Relaxed structures from a DFT study of these cases:
- an O vacancy with added NH near the interface of amorphous SiO2 on amorphous InGaZnO4 (model 2)
- an O vacancy near the interface of amorphous SiO2 on amorphous InGaZnO4 (model 2)

They can include metastable forms and reference structures, such as a clean host or a free molecule. Learned potentials proposed many of the starting structures, and made any amorphous part.

A periodic cell (Ga20HIn20NO149Si35Zn20, charge +4), relaxed in HSE06:
246
Lattice="11 0 0 0 11 0 0 0 26.7144" pbc="T T T"
O 1.286 6.953 0.043
O 3.545 9.162 0.108
In 10.901 9.175 0.081
Zn 8.902 1.161 0.18
O 6.891 1.372 0.158
Zn 10.629 3.451 0.512
O 7.147 3.871 0.554
O 6.701 6.854 0.721
Zn 5.773 0.023 0.84
O 6.764 9.409 0.934
O 9.646 10.617 1.043
Ga 2.494 10.583 1.062
Zn 2.733 7.694 1.169
O 9.867 7.946 1.423
Zn 2.305 2.647 1.602
Zn 10.971 6.357 1.608
O 3.944 6.359 1.73
O 4.16 0.096 1.795
O 9.456 2.441 1.77
O 1.487 9.186 1.79
O 0.919 4.176 1.86
O 9.052 5.407 1.995
O 1.536 0.934 2.081
In 8.492 9.255 2.282
Zn 10.453 0.811 2.424
In 7.867 3.511 2.596
In 5.739 6.704 2.569
O 3.321 3.392 3.028
O 1.3 6.776 3.034
In 2.816 5.369 3.177
O 7.404 7.738 3.44
Ga 4.442 10.301 3.446
O 6.553 2.143 3.486
O 6.79 5.16 3.648
Ga 1.496 8.546 3.595
O 8.808 10.869 3.606
In 0.114 3.636 3.663
Ga 8.586 6.155 3.684
O 3.418 8.806 3.807
Zn 4.693 2.439 3.934
O 6.205 10.245 3.875
Zn 1.798 0.731 4.067
O 0.136 1.701 4.285
O 9.238 4.136 4.304
Ga 7.257 0.716 4.439
O 4.402 6.294 4.428
O 3.702 0.674 4.478
O 0.786 9.989 4.56
O 9.743 6.973 4.788
Zn 10.01 0.187 5.143
O 1.445 4.648 5.107
Zn 6.796 8.709 5.123
Ga 5.74 5.189 5.274
Ga 3.632 7.732 5.469
O 4.546 3.702 5.616
O 1.695 7.804 5.6
O 8.505 1.38 5.767
Ga 2.721 3.724 6.132
In 0.167 6.336 6.05
O 4.952 8.981 6.121
O 6.037 0.958 6.245
In 9.059 3.298 6.213
O 6.533 6.671 6.233
O 8.09 9.597 6.265
In 4.211 0.026 6.433
O 7.062 4.151 6.41
Ga 0.968 9.471 6.408
O 2.457 1.899 6.566
O 10.931 10.996 6.888
Zn 5.91 2.734 6.987
O 3.835 6.684 7.053
O 9.463 5.2 7.165
O 2.55 9.994 7.23
Zn 7.711 0.33 7.304
Ga 7.675 5.72 7.338
Ga 0.835 1.456 7.444
O 10.739 8.415 7.528
O 10.657 2.857 7.566
Zn 5.443 7.669 7.576
Ga 8.907 8.769 7.633
O 2.655 4.188 7.911
O 0.862 6.132 8.123
Ga 2.737 6.024 8.32
O 8.1 7.287 8.405
Zn 3.262 2.324 8.492
Zn 10.872 4.514 8.541
O 4.469 0.417 8.658
O 7.581 1.864 8.653
O 5.063 3.018 8.804
O 8.217 9.985 8.933
O 1.701 1.387 9.145
O 7.006 5.156 9.146
In 3.422 9.663 9.053
Ga 0.485 7.838 9.214
O 2.39 7.757 9.414
O 5.157 8.344 9.38
Ga 5.369 4.598 9.671
In 5.913 1.351 9.902
Ga 8.665 2.65 9.939
O 3.908 5.74 9.865
Ga 8.585 6.128 9.865
O 9.441 4.38 10.14
Zn 9.69 10.599 10.078
O 0.336 9.563 10.182
O 10.07 1.524 10.273
O 10.202 7.051 10.278
In 6.944 8.908 10.393
Ga 0.784 2.145 10.509
O 1.179 3.979 10.744
Ga 3.845 7.482 10.857
O 3.312 9.478 11.163
O 7.48 2.257 11.335
O 7.754 7.042 11.254
O 6.013 10.717 11.286
N 4.709 3.961 11.472
Ga 2.776 4.702 11.479
O 4.653 2.525 11.591
O 8.62 9.711 11.616
In 1.474 10.247 11.728
Zn 10.593 4.792 11.795
O 1.281 1.286 12.059
O 2.852 6.463 12.148
O 5.316 7.939 12.094
In 9.665 7.976 12.23
H 5.086 2.284 12.47
In 7.56 0.352 12.592
O 5.344 4.504 12.594
In 4.606 9.785 12.831
Zn 7.151 3.402 12.928
O 10.694 6.326 12.881
In 6.777 6.583 13.017
O 2.492 4.017 13.198
O 0.654 8.917 13.258
Zn 1.372 6.9 13.449
O 10.375 3.601 13.519
O 8.143 4.915 13.535
O 6.166 1.921 13.608
O 9.14 0.727 13.735
In 1.114 2.479 13.728
O 2.71 10.344 13.666
O 8.267 7.771 13.911
O 5.93 10.541 14.194
In 3.77 5.15 14.3
Si 1.386 9.831 14.455
Si 9.28 4.252 14.562
O 5.472 6.356 14.595
O 0.386 0.063 14.776
Si 5.8 1.014 14.916
Si 9.755 0.084 15.057
O 2.419 6.582 15.1
O 8.356 3.128 15.291
O 4.32 1.424 15.396
O 9.148 9.642 15.407
O 1.907 2.588 15.508
Si 8.35 8.254 15.466
O 9.965 5.077 15.77
O 4.223 8.325 15.806
O 1.655 8.981 15.771
Si 5.495 7.334 15.934
O 6.805 8.238 15.985
O 6.877 1.175 16.097
O 4.1 3.984 16.133
Si 3.325 2.441 16.166
Si 2.708 7.817 16.151
O 9.529 1.029 16.333
Si 8.244 1.987 16.45
O 9.13 7.335 16.503
Si 9.527 5.907 17.124
O 5.252 6.242 17.088
Si 4.803 4.738 17.482
O 3.13 2.016 17.669
O 2.608 7.503 17.694
O 8.263 2.578 17.932
O 6.064 3.857 17.866
O 8.283 5.199 17.87
O 10.676 6.153 18.211
O 0.756 0.796 18.39
Si 7.554 3.904 18.517
O 3.706 4.791 18.624
Si 2.004 1.788 18.805
O 9.883 9.78 19.232
O 1.385 3.196 19.275
Si 2.652 7.905 19.274
O 3.073 9.439 19.5
Si 10.872 0.05 19.55
Si 10.928 6.56 19.777
O 1.206 7.532 19.847
O 2.912 1.081 19.936
O 3.726 6.994 20.032
O 7.506 3.877 20.117
Si 3.85 5.399 20.14
O 9.941 1.137 20.328
O 9.74 7.441 20.437
Si 2.586 10.612 20.518
O 0.17 5.165 20.57
Si 9.317 8.998 20.586
O 0.991 10.496 20.588
Si 1.285 3.993 20.68
O 5.32 5.137 20.652
O 7.727 9.03 20.938
O 2.706 4.7 21.018
Si 6.573 4.426 21.337
Si 9.383 0.598 21.759
O 1.004 2.878 21.808
O 9.835 9.996 21.813
O 7.766 0.521 21.854
O 3.199 10.534 21.977
O 7.371 5.528 22.166
Si 7.25 9.993 22.18
O 5.982 3.238 22.255
O 5.659 9.844 22.258
O 9.994 1.548 22.909
Si 4.439 10.6 22.974
Si 0.416 2.274 23.166
O 4.954 1.073 23.369
O 9.586 4.982 23.397
O 8.85 7.405 23.383
Si 8.244 5.901 23.46
Si 5.357 2.607 23.581
O 7.826 9.717 23.687
O 1.318 1.203 24.005
O 3.972 3.309 24.135
O 0.421 3.471 24.25
O 0.903 6.005 24.349
O 3.919 9.889 24.323
Si 8.856 8.674 24.377
Si 10.734 4.894 24.49
O 6.455 2.804 24.773
O 7.453 5.636 24.817
O 3.131 7.367 24.917
O 10.273 9.216 24.867
Si 3.995 8.671 25.348
Si 2.034 6.307 25.456
O 5.558 8.28 25.471
Si 1.126 1.255 25.611
Si 3.442 3.458 25.642
O 8.16 8.169 25.796
O 2.779 4.902 25.886
O 10.153 4.924 26.041
O 10.7 1.788 26.167
O 2.315 2.341 26.209
O 1.446 10.803 26.253
Si 6.289 2.825 26.375
Si 6.736 8.207 26.536
O 4.685 3.081 26.658
In 8.227 5.622 26.68

A periodic cell (Ga20HIn20NO149Si35Zn20, charge +4), relaxed in HSE06:
246
Lattice="11 0 0 0 11 0 0 0 26.7144" pbc="T T T"
O 1.303 6.942 0.049
O 3.545 9.16 0.089
In 10.912 9.165 0.064
Zn 8.916 1.151 0.177
O 6.905 1.37 0.16
Zn 10.641 3.441 0.515
O 7.155 3.872 0.565
O 6.71 6.857 0.715
Zn 5.787 0.027 0.85
O 6.769 9.405 0.939
O 9.661 10.603 1.033
Ga 2.502 10.572 1.063
Zn 2.755 7.692 1.161
O 9.88 7.926 1.397
Zn 2.316 2.635 1.612
Zn 10.992 6.349 1.614
O 3.954 6.36 1.747
O 4.172 0.068 1.803
O 9.47 2.43 1.774
O 1.51 9.17 1.802
O 0.931 4.164 1.866
O 9.069 5.396 2.004
O 1.549 0.919 2.084
In 8.509 9.233 2.268
Zn 10.462 0.793 2.421
In 7.875 3.496 2.599
In 5.756 6.696 2.568
O 3.335 3.382 3.036
O 1.301 6.76 3.061
In 2.824 5.358 3.187
O 7.424 7.721 3.434
O 6.555 2.114 3.459
Ga 4.452 10.277 3.455
O 6.793 5.145 3.639
Ga 1.523 8.529 3.608
O 8.823 10.844 3.591
In 0.117 3.615 3.664
Ga 8.6 6.137 3.693
O 3.435 8.785 3.842
Zn 4.703 2.417 3.945
O 6.211 10.215 3.902
Zn 1.807 0.71 4.073
O 0.147 1.679 4.284
O 9.245 4.121 4.311
Ga 7.271 0.696 4.412
O 3.709 0.652 4.482
O 4.397 6.273 4.452
O 0.8 9.96 4.578
O 9.744 6.953 4.813
Zn 10.023 0.161 5.14
O 1.449 4.622 5.117
Zn 6.814 8.675 5.138
Ga 5.747 5.168 5.268
Ga 3.647 7.7 5.515
O 4.558 3.678 5.624
O 1.717 7.776 5.641
O 8.519 1.369 5.727
Ga 2.733 3.697 6.132
In 0.182 6.307 6.058
O 6.038 0.963 6.236
In 9.065 3.277 6.223
O 6.551 6.682 6.189
O 4.959 8.954 6.17
O 8.124 9.593 6.254
In 4.224 0.007 6.438
O 7.072 4.153 6.385
Ga 0.975 9.451 6.431
O 2.467 1.877 6.572
O 10.942 10.986 6.896
Zn 5.939 2.736 7.011
O 3.869 6.633 7.114
O 9.476 5.183 7.17
O 2.555 9.981 7.25
Zn 7.713 0.312 7.252
Ga 7.695 5.735 7.292
Ga 0.849 1.444 7.462
O 10.651 2.836 7.604
Zn 5.481 7.625 7.604
O 10.752 8.404 7.558
Ga 8.922 8.784 7.645
O 2.672 4.156 7.912
O 0.871 6.102 8.142
Ga 2.745 5.97 8.36
O 8.101 7.304 8.377
O 7.611 1.889 8.538
Zn 3.302 2.323 8.508
O 4.512 0.37 8.645
Zn 10.852 4.506 8.582
O 5.101 2.989 8.869
O 8.182 9.988 8.944
O 6.955 5.236 9.054
In 3.435 9.63 9.055
O 1.744 1.387 9.153
Ga 0.482 7.785 9.24
O 2.415 7.686 9.439
O 5.126 8.261 9.424
In 5.992 1.281 9.84
Ga 8.724 2.571 9.846
Ga 5.432 4.569 9.755
Ga 8.525 6.125 9.843
O 3.805 5.512 10.05
O 9.349 4.344 10.143
Zn 9.675 10.553 10.089
O 10.127 1.467 10.211
O 0.315 9.502 10.207
O 10.173 6.986 10.28
In 6.902 8.89 10.418
Ga 0.804 2.152 10.494
O 1.062 4.014 10.711
Ga 3.803 7.517 10.931
O 7.577 2.023 11.227
O 3.271 9.521 11.153
O 7.705 7.029 11.254
O 5.975 10.701 11.278
Ga 2.581 4.881 11.444
N 5.655 4.037 11.637
O 8.595 9.686 11.624
O 4.751 2.932 11.674
In 1.429 10.246 11.743
Zn 10.473 4.804 11.8
O 1.301 1.306 12.05
O 2.655 6.613 12.137
O 5.259 7.995 12.135
In 9.582 7.939 12.239
H 5.034 2.458 12.505
O 5.148 5.074 12.453
In 7.537 0.306 12.616
Zn 7.292 3.361 12.677
In 4.566 9.84 12.838
O 10.636 6.329 12.905
In 6.691 6.543 13.032
O 2.539 4.058 13.083
O 0.604 8.969 13.306
O 10.363 3.603 13.51
O 8.132 4.869 13.505
Zn 1.264 6.989 13.528
O 6.233 2.027 13.583
O 9.123 0.735 13.741
In 1.124 2.525 13.693
O 2.68 10.375 13.681
O 8.188 7.741 13.922
O 5.904 10.646 14.163
In 3.736 5.231 14.276
Si 1.358 9.882 14.487
Si 9.263 4.251 14.562
O 5.41 6.449 14.665
O 0.376 0.13 14.806
Si 5.798 1.136 14.869
Si 9.735 0.09 15.062
O 2.387 6.646 15.111
O 4.3 1.567 15.292
O 8.4 3.134 15.349
O 9.172 9.613 15.347
O 1.924 2.804 15.448
Si 8.309 8.264 15.465
O 9.954 5.127 15.736
O 1.621 9.034 15.807
O 4.183 8.401 15.882
Si 5.467 7.421 15.991
O 6.773 8.338 16.004
O 6.819 1.24 16.102
Si 3.326 2.558 16.123
O 4.114 4.087 16.13
Si 2.673 7.867 16.185
O 9.458 0.972 16.37
Si 8.216 1.988 16.479
O 9.06 7.343 16.52
Si 9.525 5.925 17.113
O 5.271 6.333 17.164
Si 4.823 4.814 17.493
O 3.095 2.039 17.59
O 2.558 7.507 17.717
O 6.075 3.912 17.857
O 8.327 5.179 17.892
O 8.231 2.557 17.971
O 10.69 6.197 18.181
O 0.749 0.809 18.364
Si 7.556 3.909 18.531
O 3.719 4.808 18.632
Si 2.003 1.801 18.758
O 9.902 9.785 19.22
O 1.387 3.201 19.255
Si 2.635 7.911 19.297
Si 10.874 0.069 19.535
O 3.067 9.442 19.509
Si 10.919 6.566 19.762
O 2.939 1.09 19.863
O 1.197 7.534 19.886
O 3.72 7.003 20.043
O 7.488 3.89 20.128
Si 3.841 5.409 20.152
O 9.933 1.146 20.313
O 9.724 7.443 20.416
O 0.145 5.156 20.535
Si 2.598 10.646 20.496
Si 9.32 9.005 20.568
O 1.002 10.548 20.582
Si 1.27 3.994 20.662
O 5.298 5.142 20.695
O 7.729 9.042 20.917
O 2.681 4.712 21.011
Si 6.562 4.427 21.355
Si 9.385 0.601 21.746
O 7.768 0.527 21.845
O 0.997 2.877 21.793
O 9.841 10 21.795
O 3.218 10.609 21.955
O 7.363 5.523 22.189
O 5.66 9.847 22.241
Si 7.252 9.999 22.164
O 5.984 3.223 22.262
O 10 1.543 22.901
Si 4.447 10.604 22.966
Si 0.422 2.269 23.156
O 4.985 1.056 23.414
O 9.591 4.983 23.403
O 8.854 7.405 23.379
Si 8.249 5.903 23.47
Si 5.372 2.598 23.595
O 7.831 9.719 23.67
O 1.323 1.199 24
O 3.981 3.296 24.142
O 0.428 3.465 24.243
O 3.9 9.857 24.284
O 0.913 5.995 24.355
Si 8.86 8.68 24.366
Si 10.741 4.887 24.492
O 6.471 2.817 24.783
O 7.468 5.647 24.835
O 3.149 7.342 24.92
O 10.281 9.22 24.851
Si 3.999 8.662 25.332
Si 2.046 6.291 25.46
O 5.566 8.291 25.465
Si 1.133 1.246 25.607
Si 3.451 3.442 25.649
O 8.166 8.191 25.791
O 2.787 4.885 25.896
O 10.166 4.913 26.045
O 10.708 1.782 26.164
O 2.324 2.325 26.212
O 1.449 10.794 26.253
Si 6.302 2.825 26.384
Si 6.743 8.211 26.531
O 4.695 3.067 26.666
In 8.245 5.622 26.695

A periodic cell (Ga20HIn20NO149Si35Zn20, charge +3, net moment 1 μB), relaxed in HSE06:
246
Lattice="11 0 0 0 11 0 0 0 26.7144" pbc="T T T"
O 3.541 9.104 0.122
In 10.982 9.076 0.053
Zn 9.002 1.18 0.183
O 6.946 1.434 0.162
Zn 10.728 3.537 0.543
O 7.212 3.921 0.535
O 6.725 6.879 0.738
Zn 5.829 0.083 0.827
O 6.787 9.441 0.922
O 9.722 10.596 1.004
Ga 2.536 10.555 1.078
Zn 2.68 7.616 1.184
O 9.796 7.924 1.369
Zn 2.376 2.597 1.65
O 3.951 6.308 1.721
O 4.219 0.069 1.782
O 9.545 2.457 1.779
O 1.489 9.197 1.818
O 1.021 4.124 1.956
O 9.039 5.386 2.039
O 1.617 0.902 2.145
In 8.495 9.266 2.25
Zn 10.726 6.548 2.258
Zn 10.561 0.771 2.385
In 7.887 3.467 2.549
In 5.725 6.686 2.569
O 3.447 3.353 3.023
O 1.455 6.841 2.994
In 2.822 5.288 3.158
O 6.6 2.089 3.437
Ga 4.509 10.298 3.443
O 7.415 7.693 3.463
O 6.75 5.107 3.646
Ga 1.623 8.603 3.625
O 8.877 10.839 3.568
In 0.062 3.594 3.676
Ga 8.476 6.06 3.752
O 3.514 8.792 3.811
O 6.274 10.223 3.869
Zn 4.77 2.404 3.982
Zn 1.856 0.811 4.194
O 0.116 1.662 4.267
O 9.174 4.076 4.315
Ga 7.342 0.685 4.376
O 4.394 6.256 4.444
O 10.006 6.772 4.442
O 3.788 0.653 4.486
O 0.874 10.001 4.612
Zn 10.05 0.146 5.137
O 1.466 4.609 5.099
Zn 6.794 8.693 5.132
Ga 5.718 5.156 5.292
Ga 3.673 7.688 5.505
O 1.751 7.784 5.607
O 8.521 1.346 5.723
O 4.557 3.655 5.652
In 0.224 6.299 6.034
Ga 2.716 3.622 6.136
O 4.968 8.965 6.134
In 9.037 3.266 6.239
O 6.582 6.672 6.163
O 8.172 9.571 6.194
O 6.028 0.968 6.312
O 2.313 1.814 6.356
O 7.074 4.155 6.411
Ga 1.015 9.465 6.445
In 4.198 0.052 6.474
O 10.918 10.959 6.917
Zn 5.917 2.756 7.064
O 9.512 5.244 7.071
O 3.897 6.611 7.102
Zn 7.72 0.307 7.244
Ga 7.715 5.743 7.301
O 2.591 9.95 7.279
Ga 0.817 1.458 7.43
O 10.793 8.355 7.494
O 10.608 2.852 7.6
Zn 5.511 7.637 7.564
Ga 8.98 8.807 7.605
O 2.674 4.073 7.916
O 0.924 6.082 8.124
O 8.165 7.332 8.34
Ga 2.798 5.907 8.358
O 7.636 1.875 8.557
Zn 10.879 4.507 8.604
O 4.418 0.469 8.693
Zn 3.284 2.424 8.885
O 5.203 3.093 8.907
O 8.249 10.025 8.872
O 1.63 1.383 9.111
O 7.016 5.28 9.052
In 3.509 9.608 9.08
Ga 0.524 7.777 9.209
O 5.244 8.382 9.306
O 2.441 7.682 9.45
In 5.971 1.318 9.812
Ga 5.503 4.653 9.841
Ga 8.57 6.175 9.831
Ga 8.66 2.649 9.884
O 3.846 5.568 9.995
O 9.347 4.392 10.118
O 0.329 9.524 10.141
Zn 9.707 10.606 10.053
O 10.027 1.515 10.316
O 10.219 7.022 10.266
In 6.971 8.952 10.321
Ga 0.738 2.156 10.491
O 0.973 4.007 10.698
O 3.467 2.811 10.886
Ga 3.668 7.362 10.98
O 7.409 2.215 11.231
O 7.745 7.129 11.204
O 3.259 9.469 11.164
O 5.986 10.703 11.237
H 3.147 2.175 11.535
Ga 2.705 4.509 11.473
O 8.613 9.76 11.579
In 1.424 10.239 11.702
N 5.784 4.767 11.797
Zn 10.511 4.784 11.821
O 1.275 1.286 12.046
O 5.156 7.865 12.099
O 2.623 6.364 12.166
In 9.59 7.994 12.207
O 4.639 4.602 12.418
In 7.502 0.384 12.575
Zn 7.077 3.431 12.779
In 4.564 9.76 12.806
O 10.521 6.318 12.917
In 6.719 6.521 12.945
O 2.296 3.98 13.238
O 0.583 8.921 13.246
O 10.28 3.547 13.532
Zn 1.211 6.864 13.461
O 6.259 1.956 13.606
O 8.072 4.865 13.602
O 9.082 0.701 13.748
O 2.651 10.336 13.653
In 0.987 2.409 13.783
O 8.151 7.768 13.858
O 5.868 10.578 14.14
In 3.573 5.167 14.319
Si 1.324 9.835 14.436
O 5.367 6.313 14.547
Si 9.21 4.203 14.597
O 0.321 0.07 14.766
Si 5.779 1.061 14.862
Si 9.684 0.041 15.061
O 2.261 6.589 15.133
O 4.29 1.488 15.316
O 8.345 3.092 15.393
Si 8.256 8.217 15.419
O 9.112 9.575 15.373
O 1.835 2.535 15.549
O 4.135 8.297 15.742
O 9.95 5.049 15.77
O 1.582 9.01 15.773
Si 5.412 7.305 15.863
O 6.708 8.232 15.929
O 6.798 1.139 16.111
O 4.01 3.998 16.138
Si 2.622 7.834 16.143
Si 3.282 2.433 16.15
O 9.441 0.933 16.374
Si 8.174 1.922 16.494
O 9 7.274 16.462
Si 9.481 5.882 17.105
O 5.192 6.246 17.057
Si 4.759 4.743 17.464
O 3.146 1.979 17.659
O 2.568 7.54 17.693
O 6.025 3.864 17.842
O 8.282 5.131 17.878
O 8.17 2.494 17.989
O 10.624 6.203 18.186
O 0.763 0.794 18.406
Si 7.506 3.865 18.518
O 3.695 4.801 18.639
Si 2.021 1.782 18.802
O 1.405 3.197 19.261
Si 2.618 7.926 19.274
O 9.887 9.789 19.251
O 3.049 9.454 19.513
Si 10.874 0.06 19.569
Si 10.895 6.571 19.757
O 1.173 7.543 19.843
O 2.919 1.087 19.952
O 3.696 7.015 20.024
O 7.451 3.885 20.118
Si 3.834 5.424 20.146
O 9.944 1.146 20.347
O 9.714 7.447 20.441
O 0.152 5.161 20.523
Si 2.583 10.624 20.543
Si 9.308 9.009 20.601
O 0.988 10.519 20.619
Si 1.277 4 20.663
O 5.301 5.194 20.683
O 2.685 4.724 21.018
O 7.718 9.063 20.953
Si 6.55 4.455 21.347
Si 9.403 0.606 21.785
O 1.001 2.881 21.79
O 9.837 9.999 21.829
O 7.786 0.549 21.888
O 3.196 10.531 22.002
O 7.371 5.529 22.189
Si 7.254 10.025 22.203
O 5.949 3.265 22.253
O 5.662 9.901 22.283
O 10.038 1.539 22.935
Si 4.432 10.64 23.004
Si 0.455 2.287 23.174
O 4.907 1.131 23.374
O 9.608 4.998 23.384
O 8.847 7.419 23.377
Si 8.261 5.907 23.474
Si 5.34 2.654 23.593
O 7.831 9.731 23.703
O 1.376 1.24 24.023
O 3.981 3.392 24.157
O 0.46 3.5 24.231
O 0.926 6.033 24.279
Si 8.868 8.684 24.38
O 3.949 9.947 24.372
Si 10.766 4.919 24.473
O 6.466 2.824 24.761
O 7.504 5.643 24.849
O 3.197 7.392 24.799
O 10.285 9.222 24.86
Si 2.048 6.403 25.377
Si 4.012 8.683 25.35
O 5.581 8.302 25.47
Si 1.197 1.297 25.635
Si 3.464 3.554 25.671
O 8.172 8.171 25.796
O 2.766 4.992 25.888
O 10.202 4.942 26.022
O 10.779 1.849 26.191
O 2.371 2.401 26.233
O 1.516 10.845 26.267
Si 6.333 2.886 26.366
Si 6.75 8.222 26.541
O 1.3 7.164 26.599
O 4.735 3.184 26.66
In 8.323 5.7 26.708

A periodic cell (Ga20HIn20NO149Si35Zn20, charge +3, net moment 1 μB), relaxed in HSE06:
246
Lattice="11 0 0 0 11 0 0 0 26.7144" pbc="T T T"
O 1.31 6.968 0.055
O 3.551 9.134 0.141
In 10.951 9.168 0.087
Zn 8.945 1.166 0.202
O 6.929 1.383 0.168
Zn 10.665 3.462 0.528
O 7.182 3.888 0.55
O 6.703 6.853 0.719
Zn 5.829 0.039 0.882
O 6.819 9.419 0.92
O 9.703 10.617 1.037
Ga 2.52 10.586 1.113
Zn 2.752 7.675 1.226
O 9.881 7.932 1.394
Zn 0.003 6.369 1.64
Zn 2.331 2.636 1.662
O 4.206 0.074 1.806
O 9.486 2.441 1.759
O 3.974 6.331 1.769
O 1.499 9.189 1.817
O 0.955 4.173 1.881
O 9.092 5.408 1.994
O 1.598 0.926 2.149
In 8.534 9.254 2.276
Zn 10.511 0.81 2.441
In 7.908 3.512 2.592
In 5.774 6.686 2.586
O 1.355 6.793 3.03
O 3.343 3.373 3.1
In 2.846 5.361 3.235
O 6.601 2.125 3.446
O 7.459 7.713 3.422
Ga 4.5 10.269 3.458
O 6.82 5.143 3.643
Ga 1.555 8.56 3.629
O 8.864 10.86 3.584
In 0.147 3.65 3.693
Ga 8.644 6.145 3.701
O 3.479 8.767 3.786
O 6.282 10.23 3.827
Zn 4.76 2.41 3.949
Zn 1.852 0.823 4.232
O 0.107 1.701 4.247
O 9.266 4.169 4.31
Ga 7.312 0.713 4.421
O 3.804 0.647 4.488
O 4.432 6.258 4.481
O 0.881 10.002 4.62
O 9.821 6.971 4.784
Zn 10.05 0.131 5.144
O 1.498 4.653 5.12
Zn 6.871 8.704 5.1
Ga 5.797 5.157 5.285
Ga 3.687 7.709 5.5
O 4.606 3.652 5.64
O 1.77 7.786 5.609
O 8.578 1.405 5.715
O 5.013 8.972 6.049
Ga 2.75 3.579 6.064
In 0.224 6.368 6.112
O 6.112 0.965 6.218
In 9.103 3.321 6.226
O 6.6 6.695 6.176
O 8.228 9.61 6.165
O 2.262 1.803 6.269
In 4.282 0.011 6.448
O 7.135 4.186 6.408
Ga 1.073 9.486 6.463
O 10.943 10.961 6.917
Zn 5.992 2.75 7.049
Zn 7.801 0.351 7.236
O 9.572 5.264 7.172
O 3.889 6.702 7.156
Ga 7.77 5.798 7.29
O 2.663 9.925 7.294
Ga 0.815 1.484 7.417
Zn 5.546 7.7 7.538
O 10.874 8.359 7.534
O 10.639 2.893 7.61
Ga 9.061 8.835 7.559
O 2.691 3.997 7.854
Ga 2.862 5.774 8.293
O 1.036 6.136 8.265
O 8.215 7.392 8.338
O 7.626 1.927 8.528
O 4.467 0.579 8.563
Zn 10.911 4.541 8.65
Zn 3.317 2.362 8.844
O 8.341 10.083 8.81
O 5.223 3.148 8.884
O 7.042 5.342 9.039
O 1.618 1.396 9.094
O 5.345 8.576 9.195
In 3.56 9.716 9.154
Ga 0.575 7.832 9.3
In 5.969 1.367 9.8
Ga 5.539 4.689 9.814
Ga 8.586 6.227 9.836
O 2.454 7.942 9.805
Ga 8.643 2.708 9.859
O 3.841 5.564 9.941
Zn 9.731 10.656 10.047
O 9.347 4.436 10.135
In 7.067 9.024 10.218
O 0.311 9.566 10.165
O 9.992 1.56 10.276
O 10.226 7.06 10.302
Ga 0.716 2.133 10.488
O 0.96 3.978 10.725
O 3.467 2.721 10.862
Ga 3.594 7.138 11.038
O 3.339 10.378 11.082
O 7.401 2.285 11.214
O 7.705 7.186 11.189
O 6.09 10.742 11.163
H 3.206 2 11.447
Ga 2.658 4.318 11.559
O 8.647 9.787 11.566
In 1.421 10.274 11.708
N 5.762 4.832 11.772
Zn 10.472 4.761 11.84
O 4.94 7.914 12.045
O 1.123 1.294 12.086
In 9.586 8.017 12.223
O 2.578 6.166 12.251
O 4.639 4.548 12.394
In 7.52 0.413 12.546
In 4.52 9.881 12.685
Zn 7.058 3.452 12.777
O 10.456 6.295 12.934
In 6.676 6.56 12.913
O 0.535 8.864 13.222
O 2.343 3.799 13.315
Zn 1.137 6.798 13.516
O 6.24 1.966 13.579
O 10.246 3.557 13.555
O 8.022 4.883 13.616
O 2.596 10.24 13.668
O 9.063 0.712 13.763
In 0.903 2.345 13.847
O 8.101 7.78 13.851
O 5.832 10.585 14.079
In 3.547 5.143 14.297
Si 1.262 9.761 14.433
O 5.308 6.346 14.493
Si 9.166 4.219 14.605
O 0.276 0.008 14.774
Si 5.748 1.057 14.822
Si 9.643 0.023 15.072
O 2.217 6.529 15.149
O 4.257 1.48 15.281
O 8.31 3.099 15.4
Si 8.186 8.215 15.419
O 9.047 9.569 15.385
O 1.762 2.446 15.615
O 9.908 5.066 15.777
Si 5.345 7.306 15.836
O 4.057 8.28 15.762
O 1.48 8.926 15.774
O 6.634 8.242 15.911
O 6.769 1.122 16.073
Si 3.243 2.398 16.142
O 3.956 3.973 16.127
Si 2.556 7.786 16.155
O 9.412 0.929 16.375
Si 8.135 1.91 16.48
O 8.909 7.266 16.474
O 5.149 6.215 17.006
Si 9.431 5.887 17.114
Si 4.721 4.718 17.441
O 3.161 1.953 17.662
O 2.512 7.495 17.705
O 5.997 3.85 17.81
O 8.26 5.109 17.902
O 8.124 2.465 17.982
O 10.584 6.226 18.182
O 0.761 0.766 18.411
Si 7.467 3.839 18.509
O 3.688 4.782 18.642
Si 2.024 1.755 18.796
O 1.402 3.168 19.258
Si 2.593 7.896 19.279
O 9.89 9.762 19.264
O 3.019 9.428 19.504
Si 10.87 0.042 19.577
Si 10.871 6.55 19.759
O 2.921 1.064 19.948
O 1.159 7.507 19.873
O 3.691 6.998 20.018
O 7.397 3.838 20.107
Si 3.818 5.406 20.148
O 9.928 1.125 20.348
O 0.118 5.124 20.499
O 9.701 7.425 20.462
Si 2.578 10.604 20.538
Si 9.305 8.988 20.613
O 0.982 10.514 20.638
Si 1.257 3.977 20.653
O 5.27 5.167 20.723
O 2.654 4.719 21.012
O 7.716 9.04 20.966
Si 6.53 4.418 21.352
Si 9.389 0.589 21.789
O 0.987 2.868 21.794
O 9.831 9.983 21.839
O 7.772 0.522 21.902
O 3.212 10.509 21.986
O 7.391 5.485 22.165
Si 7.256 9.994 22.223
O 5.946 3.229 22.271
O 5.667 9.841 22.314
O 10.02 1.531 22.935
Si 4.431 10.591 23.008
Si 0.441 2.269 23.174
O 4.929 1.071 23.396
O 9.627 4.991 23.388
O 8.843 7.395 23.37
Si 8.264 5.88 23.456
Si 5.346 2.601 23.607
O 7.848 9.71 23.721
O 1.354 1.21 24.02
O 3.974 3.317 24.167
O 0.456 3.476 24.243
O 0.936 6.006 24.362
Si 8.878 8.648 24.387
O 3.898 9.886 24.351
Si 10.765 4.897 24.492
O 6.461 2.793 24.781
O 7.488 5.604 24.817
O 3.165 7.355 24.929
O 10.301 9.173 24.873
Si 4.005 8.669 25.379
Si 2.059 6.311 25.477
O 5.579 8.307 25.476
Si 1.165 1.26 25.631
Si 3.463 3.464 25.682
O 8.178 8.124 25.795
O 2.797 4.907 25.922
O 10.181 4.922 26.038
O 10.738 1.8 26.169
O 2.345 2.343 26.238
O 1.486 10.812 26.281
Si 6.322 2.833 26.387
Si 6.756 8.208 26.541
O 4.718 3.093 26.683
In 8.264 5.647 26.688
